Relaxed structures from a DFT study of the aqueous equilibrium [RuF2(H2O)4]⁺ ⇌ [RuF2(OH)(H2O)3] + H⁺

They can include metastable forms and fragments. Learned potentials proposed many of the starting structures.

A dissolved species (2 F, 8 H, 4 O and 1 Ru atoms, charge +1, doublet), relaxed in B3LYP-D4 in a continuum of water:
15
pbc="F F F"
Ru -0.264 0.284 0.237
F -2.182 0.461 0.457
F 0.083 1.787 1.413
O -0.593 -1.337 -1.024
O -0.174 -1.031 1.873
O -0.331 1.562 -1.429
O 1.786 0.062 -0.035
H 0.176 -0.603 2.675
H -0.253 -2.2 -0.731
H 0.062 2.436 -1.254
H 2.126 0.195 -0.938
H -1.243 1.743 -1.717
H -1.051 -1.371 2.127
H 2.192 -0.756 0.303
H -0.333 -1.231 -1.956

A dissolved species (2 F, 8 H, 4 O and 1 Ru atoms, charge +1, doublet), relaxed in B3LYP-D4 in a continuum of water:
15
pbc="F F F"
Ru 0.114 0.065 -0.001
F -0.42 -1.822 -0.062
F 0.638 1.955 0.055
O 2.098 -0.464 -0.054
O 0.212 -0.021 2.094
O -1.855 0.643 0.055
O 0.122 0.124 -2.098
H -0.428 -0.568 -2.507
H -2.364 0.375 0.841
H -0.44 -0.618 2.501
H 2.402 -0.916 -0.861
H 0.083 0.842 2.526
H 2.426 -0.978 0.705
H -2.392 0.415 -0.725
H -0.197 0.966 -2.467

A dissolved species (2 F, 8 H, 4 O and 1 Ru atoms, charge +1, doublet), relaxed in B3LYP-D4 in a continuum of water:
15
pbc="F F F"
Ru 0.01 0.001 0.093
F 0.262 -1.923 -0.193
F -0.241 1.926 0.372
O 0.246 -0.279 2.113
O -2.054 -0.289 0.341
O 2.085 0.282 -0.047
O -0.23 0.282 -1.928
H -0.524 -0.064 2.67
H 1.022 0.148 2.517
H -2.592 0.468 0.047
H -2.401 -1.06 -0.141
H 2.546 -0.476 -0.448
H 2.347 1.058 -0.573
H 0.534 0.067 -2.492
H -1.009 -0.142 -2.331

A dissolved species (2 F, 8 H, 4 O and 1 Ru atoms, charge +1, doublet), relaxed in B3LYP-D4 in a continuum of water:
15
pbc="F F F"
Ru 0.225 -0.053 0.392
F 1.838 0.75 1.105
F -0.015 -1.146 1.975
O -1.5 -0.895 -0.408
O 0.448 1.098 -1.327
O -0.953 1.46 1.251
O 1.371 -1.566 -0.508
H -2.259 -0.302 -0.549
H -1.402 -1.429 -1.216
H -0.253 1.743 -1.528
H 0.639 0.619 -2.152
H -0.467 2.292 1.389
H -1.289 1.21 2.13
H 2.323 -1.359 -0.506
H 1.294 -2.42 -0.047

A dissolved species (2 F, 8 H, 4 O and 1 Ru atoms, charge +1, doublet), relaxed in B3LYP-D4 in a continuum of water:
15
pbc="F F F"
Ru -0.086 -0.008 0.037
F 0.789 1.203 1.308
F -0.952 -1.222 -1.237
O 1.645 -0.124 -1.062
O -0.748 1.638 -1.083
O 0.484 -1.655 1.207
O -1.816 0.111 1.135
H 2.422 -0.502 -0.612
H 1.938 0.698 -1.494
H -0.779 1.481 -2.043
H -0.2 2.435 -0.965
H 0.837 -2.404 0.695
H 1.169 -1.438 1.864
H -2.116 -0.712 1.562
H -2.588 0.5 0.686

A dissolved species (2 F, 8 H, 4 O and 1 Ru atoms, charge +1, doublet), relaxed in B3LYP-D4 in a continuum of water:
15
pbc="F F F"
Ru 0.096 0.064 -0.005
F 1.716 1.167 -0.105
F -1.522 -1.039 0.097
O -0.642 1.325 1.437
O 0.962 -1.085 1.522
O -0.769 1.216 -1.532
O 0.877 -1.168 -1.45
H -0.771 0.936 2.321
H -1.459 1.807 1.215
H 1.903 -1.294 1.379
H 0.52 -1.942 1.656
H -0.61 2.172 -1.445
H -1.735 1.113 -1.593
H 1.024 -2.096 -1.195
H 0.411 -1.177 -2.305

A dissolved species with 12 outer waters (2 F, 32 H, 16 O and 1 Ru atoms, charge +1, doublet), relaxed in B3LYP-D4 in a continuum of water:
51
pbc="F F F"
Ru 0.124 1.005 0.018
F -1.791 1.462 0.235
F 0.637 2.712 0.937
O -0.34 -0.742 -0.899
O -0.007 0.126 1.901
O 0.157 2.01 -1.854
O 2.111 0.567 -0.209
H 0.855 -0.046 2.379
H -0.018 -1.574 -0.453
H 0.101 2.993 -1.702
H 2.399 0.595 -1.159
H -0.601 1.751 -2.449
H -0.556 -0.705 1.944
H 2.436 -0.295 0.187
H -0.127 -0.82 -1.882
O -3.552 -2.048 0.182
H -3.523 -1.272 -0.426
H -3.5 -2.823 -0.398
O -3.431 0.249 -1.398
H -4.3 0.678 -1.39
H -2.876 0.758 -0.752
O -2.401 -2.898 4.455
H -2.226 -3.834 4.645
H -1.959 -2.418 5.173
O 2.385 0.816 -2.87
H 1.676 1.485 -2.735
H 3.104 1.267 -3.338
O 0.492 -2.914 0.421
H 0.365 -3.781 0.009
H -0.221 -2.814 1.107
O -1.788 1.065 -3.434
H -2.49 0.759 -2.807
H -2.228 1.63 -4.087
O -1.495 -2.099 1.983
H -1.826 -2.399 2.863
H -2.271 -2.071 1.367
O 2.322 -0.18 3.149
H 2.614 0.746 2.965
H 2.739 -0.734 2.457
O 2.873 -1.711 0.892
H 2.08 -2.285 0.746
H 3.633 -2.183 0.519
O 0.125 4.526 -0.953
H 0.386 4.076 -0.117
H 0.889 5.067 -1.205
O 0.185 -0.883 -3.467
H 1.033 -0.395 -3.493
H -0.496 -0.217 -3.709
O 2.75 2.488 2.598
H 3.547 2.698 2.088
H 2.004 2.612 1.968

A dissolved species (2 F, 7 H, 4 O and 1 Ru atoms, doublet), relaxed in B3LYP-D4 in a continuum of water:
14
pbc="F F F"
Ru -0.212 -0.064 0.267
F 1.275 1.07 0.951
F -1.595 -1.211 -0.596
O 0.72 -1.777 1.094
O -1.22 0.087 1.916
O 0.934 -0.295 -1.545
O -1.194 1.653 -0.471
H 1.81 -0.7 -1.43
H -0.59 2.386 -0.681
H 1.565 -1.558 1.524
H -1.812 0.855 1.867
H -1.702 1.492 -1.285
H 1.084 0.524 -2.048
H 0.937 -2.461 0.437

A dissolved species (2 F, 7 H, 4 O and 1 Ru atoms, doublet), relaxed in B3LYP-D4 in a continuum of water:
14
pbc="F F F"
Ru -0.124 0.203 -0.31
F -0.935 1.485 -1.56
F 1.533 0.108 -1.46
O -1.008 -1.382 -1.399
O 0.817 -1.167 0.995
O 0.749 1.799 0.76
O -1.712 0.182 0.844
H -1.779 -1.76 -0.942
H 0.231 2.621 0.698
H 1.054 -2.021 0.593
H -1.668 0.88 1.517
H 1.625 2.023 0.399
H -0.41 -2.133 -1.557
H 1.627 -0.838 1.423

A dissolved species (2 F, 7 H, 4 O and 1 Ru atoms, doublet), relaxed in B3LYP-D4 in a continuum of water:
14
pbc="F F F"
Ru -0.186 -0.491 -0.038
F -1.55 -1.907 -0.088
F 1.249 -1.88 0.259
O 0.037 -0.683 -2.134
O -1.499 0.926 -0.383
O -0.467 -0.37 2.052
O 1.359 0.946 0.032
H -1.896 1.249 0.441
H 0.948 -0.549 -2.446
H 0.248 -0.809 2.545
H 1.463 1.474 -0.778
H 1.293 1.587 0.761
H -0.498 0.54 2.397
H -0.5 -0.033 -2.619

A dissolved species (2 F, 7 H, 4 O and 1 Ru atoms, doublet), relaxed in B3LYP-D4 in a continuum of water:
14
pbc="F F F"
Ru 0.012 0.236 0.097
F 1.936 0.752 0.107
F -1.858 -0.436 -0.026
O -0.345 1.443 -1.602
O -0.492 1.733 1.222
O 0.576 -1.382 -1.211
O 0.374 -0.943 1.811
H 1.295 -1.249 1.875
H 0.18 -1.357 -2.098
H -0.407 1.487 2.157
H -1.263 1.349 -1.913
H -0.172 -1.747 1.859
H -0.24 2.392 -1.41
H 0.404 -2.276 -0.868

A dissolved species (2 F, 7 H, 4 O and 1 Ru atoms, doublet), relaxed in B3LYP-D4 in a continuum of water:
14
pbc="F F F"
Ru 0.17 -0.177 0.036
F 1.562 0.155 -1.349
F -1.297 -0.334 1.376
O -1.062 -1.037 -1.449
O -0.567 1.8 -0.403
O 1.418 0.665 1.521
O 0.881 -1.93 0.464
H -0.924 -0.657 -2.335
H -2.014 -0.941 -1.271
H -1.468 1.838 -0.765
H -0.552 2.425 0.341
H 1.064 0.522 2.416
H 2.307 0.27 1.534
H 0.48 -2.598 -0.115

A dissolved species (2 F, 7 H, 4 O and 1 Ru atoms, doublet), relaxed in B3LYP-D4 in a continuum of water:
14
pbc="F F F"
Ru 0.151 -0.105 0.497
F -1.272 -1.124 1.504
F 1.385 -0.325 2.012
O 1.442 0.948 -0.541
O 0.866 -1.931 -0.289
O -1.259 0.068 -1.066
O -0.509 1.713 1.355
H 0.228 -2.656 -0.169
H 2.012 0.378 -1.082
H -0.12 2.49 0.917
H -1.493 0.98 -1.311
H -1.472 1.845 1.311
H 1.052 -1.905 -1.243
H -1.012 -0.377 -1.895

A dissolved species (2 F, 7 H, 4 O and 1 Ru atoms, doublet), relaxed in B3LYP-D4 in a continuum of water:
14
pbc="F F F"
Ru 0.281 -0.428 -0.142
F 0.674 -2.161 -0.983
F 1.943 -0.595 0.99
O -0.045 1.416 0.833
O 1.411 0.516 -1.661
O -1.31 -0.134 -1.254
O -0.807 -1.452 1.356
H -0.546 -1.196 2.257
H 2.234 0.914 -1.328
H -0.891 1.489 1.306
H -2.115 -0.492 -0.845
H -1.77 -1.314 1.319
H 0.008 2.199 0.258
H 0.935 1.237 -2.107

A dissolved species with 12 outer waters (2 F, 31 H, 16 O and 1 Ru atoms, doublet), relaxed in B3LYP-D4 in a continuum of water:
50
pbc="F F F"
Ru -0.745 0.161 0.094
F 0.885 1.315 0.203
F -2.363 -1.027 -0.126
O 0.435 -1.565 0.36
O -1.06 0.338 2.03
O -0.375 -0.05 -1.951
O -1.971 1.861 -0.196
H 0.552 -0.357 -2.151
H -1.4 2.652 -0.33
H 1.236 -1.437 0.936
H -1.638 1.1 2.202
H -2.498 1.799 -1.047
H -0.489 0.799 -2.461
H -0.117 -2.283 0.766
O 1.937 1.494 -4.342
H 2.082 0.7 -3.776
H 1.94 1.16 -5.252
O 2.611 -1.049 1.835
H 2.16 -0.504 2.544
H 3.035 -1.791 2.29
O -0.48 2.29 -3.295
H 0.364 2.096 -3.771
H -0.232 2.879 -2.55
O 1.161 0.343 3.586
H 0.34 0.39 3.027
H 0.946 -0.315 4.281
O -3.691 -0.956 -2.423
H -3.203 -1.486 -3.071
H -3.183 -1.049 -1.581
O 2.162 -0.639 -2.568
H 2.352 -1.531 -2.897
H 2.781 -0.491 -1.802
O -1.512 -3.219 1.257
H -1.595 -2.849 2.171
H -2.031 -2.588 0.715
O 3.789 -0.111 -0.478
H 4.668 -0.514 -0.537
H 3.416 -0.429 0.379
O 0.083 3.546 -0.867
H 0.584 2.816 -0.423
H 0.438 4.381 -0.528
O -1.73 -1.777 3.587
H -1.51 -0.978 3.039
H -1.009 -1.826 4.247
O -3.193 1.74 -2.565
H -3.378 0.772 -2.644
H -2.368 1.89 -3.066
O 0.459 -1.714 5.402
H 1.062 -2.474 5.411
H 0.295 -1.512 6.337
